Relaxed structures: Fm-3m Pt(111) on Fd-3m C(111)

3 cells of Pt(111) on 4 of C(111), with [11-2] along [10-1]; the film is strained by +4.4% and +4.4% in the plane and −5.0% along its normal. The learned potential PET-MAD placed the film on the substrate, for up to three pairs of terminations. DFT then relaxed up to 6 Å on each side of the interface, with the rest of the substrate held and the rest of the film rigid, and the same atoms of each slab alone.

The interface (C56H4Pt18), relaxed in r2SCAN+rVV10:
78
Lattice="5.0329 0 0 -2.5165 4.3586 0 0 0 40.32" pbc="T T F"
H 1.26 0.726 6.779
H 3.776 0.726 6.779
H 0.002 2.905 6.779
H 2.518 2.905 6.779
C 1.259 0.726 7.879
C 3.775 0.726 7.879
C 0 2.905 7.879
C 2.517 2.905 7.879
C 0.001 1.452 8.363
C 2.517 1.452 8.363
C -1.258 3.631 8.363
C 1.259 3.631 8.363
C 0 1.452 9.905
C 2.517 1.452 9.905
C -1.258 3.632 9.905
C 1.258 3.632 9.905
C 0 0 10.418
C 2.517 0 10.418
C -1.258 2.179 10.418
C 1.259 2.179 10.418
C 0 0 11.955
C 2.517 0 11.955
C -1.258 2.179 11.955
C 1.258 2.179 11.955
C 1.258 0.726 12.469
C 3.775 0.726 12.469
C 0 2.906 12.469
C 2.517 2.906 12.469
C 1.258 0.726 14.01
C 3.775 0.726 14.01
C 0 2.906 14.01
C 2.517 2.906 14.01
C 0 1.453 14.524
C 2.517 1.453 14.524
C -1.258 3.632 14.524
C 1.258 3.632 14.524
C 0 1.453 16.064
C 2.517 1.453 16.064
C -1.258 3.632 16.064
C 1.258 3.632 16.064
C 0 0 16.578
C 2.517 0 16.578
C -1.258 2.179 16.578
C 1.258 2.179 16.578
C 5.03 0.001 18.126
C -1.255 2.187 18.122
C 1.26 2.175 18.127
C -0.001 4.357 18.128
C 1.252 0.717 18.631
C 3.769 0.744 18.63
C 0.013 2.904 18.632
C 2.515 2.908 18.632
C 1.247 0.706 20.207
C 3.761 0.749 20.205
C 0.024 2.904 20.212
C 2.519 2.908 20.192
C -0.003 1.448 20.67
C 2.473 1.461 20.679
C -1.241 3.595 20.682
C 1.283 3.669 20.68
Pt 1.883 1.478 22.688
Pt -0.959 3.111 22.696
Pt 1.593 4.218 22.68
Pt 0.811 0.08 24.903
Pt 3.402 1.485 24.897
Pt 0.82 2.91 24.887
Pt 2.514 0.025 27.067
Pt -0.004 1.487 27.057
Pt 2.509 2.931 27.064
Pt 4.192 0.031 29.187
Pt 1.676 1.484 29.187
Pt -0.841 2.936 29.187
Pt 0.838 0.033 31.321
Pt 3.354 1.486 31.321
Pt 0.838 2.938 31.321
Pt 2.516 0.035 33.487
Pt 0 1.488 33.487
Pt 2.516 2.941 33.487

The slab of Fd-3m C(111) alone (C56H4), relaxed in r2SCAN+rVV10:
60
Lattice="5.0329 0 0 -2.5165 4.3586 0 0 0 28" pbc="T T F"
H 1.26 0.726 7.023
H 3.776 0.726 7.023
H 0.002 2.905 7.023
H 2.518 2.905 7.023
C 1.259 0.726 8.123
C 3.775 0.726 8.123
C 0 2.905 8.123
C 2.517 2.905 8.123
C 0.001 1.452 8.607
C 2.517 1.452 8.607
C -1.258 3.631 8.607
C 1.259 3.631 8.607
C 0 1.452 10.149
C 2.517 1.452 10.149
C -1.258 3.632 10.149
C 1.258 3.632 10.149
C 0 0 10.662
C 2.517 0 10.662
C -1.258 2.179 10.662
C 1.259 2.179 10.662
C 0 0 12.2
C 2.517 0 12.2
C -1.258 2.179 12.2
C 1.258 2.179 12.2
C 1.258 0.726 12.713
C 3.775 0.726 12.713
C 0 2.906 12.713
C 2.517 2.906 12.713
C 1.258 0.726 14.254
C 3.775 0.726 14.254
C 0 2.906 14.254
C 2.517 2.906 14.254
C 0 1.453 14.768
C 2.517 1.453 14.768
C -1.258 3.632 14.768
C 1.258 3.632 14.768
C 0 1.453 16.309
C 2.517 1.453 16.309
C -1.258 3.632 16.309
C 1.258 3.632 16.309
C 0 0 16.823
C 2.517 0 16.823
C -1.258 2.179 16.823
C 1.258 2.179 16.823
C 2.519 0.001 18.38
C 5.032 0 18.379
C 1.26 2.183 18.38
C 3.773 2.18 18.379
C 1.258 0.728 18.858
C 3.776 0.728 18.864
C -0.001 2.906 18.86
C 2.518 2.907 18.865
C 2.518 2.909 20.548
C 1.259 0.729 20.551
C 3.776 0.729 20.551
C 0.001 2.909 20.552
C 0.001 1.456 20.818
C 2.517 1.456 20.818
C -1.257 3.635 20.818
C 1.259 3.635 20.818

The strained slab of Fm-3m Pt(111) alone (Pt18), relaxed in r2SCAN+rVV10:
18
Lattice="5.0329 0 0 -2.5165 4.3586 0 0 0 24" pbc="T T F"
Pt 1.65 1.43 6.662
Pt -0.866 2.883 6.662
Pt 1.65 4.336 6.662
Pt 3.334 1.441 8.828
Pt 0.817 2.894 8.828
Pt -1.699 4.347 8.828
Pt -0.017 1.45 10.947
Pt 2.499 2.903 10.947
Pt -0.017 4.356 10.947
Pt 1.66 1.448 13.072
Pt -0.857 2.901 13.072
Pt 1.66 4.354 13.072
Pt 3.338 1.45 15.206
Pt 0.822 2.903 15.206
Pt -1.695 4.356 15.206
Pt 2.5 0 17.372
Pt -0.016 1.453 17.372
Pt 2.5 2.906 17.372
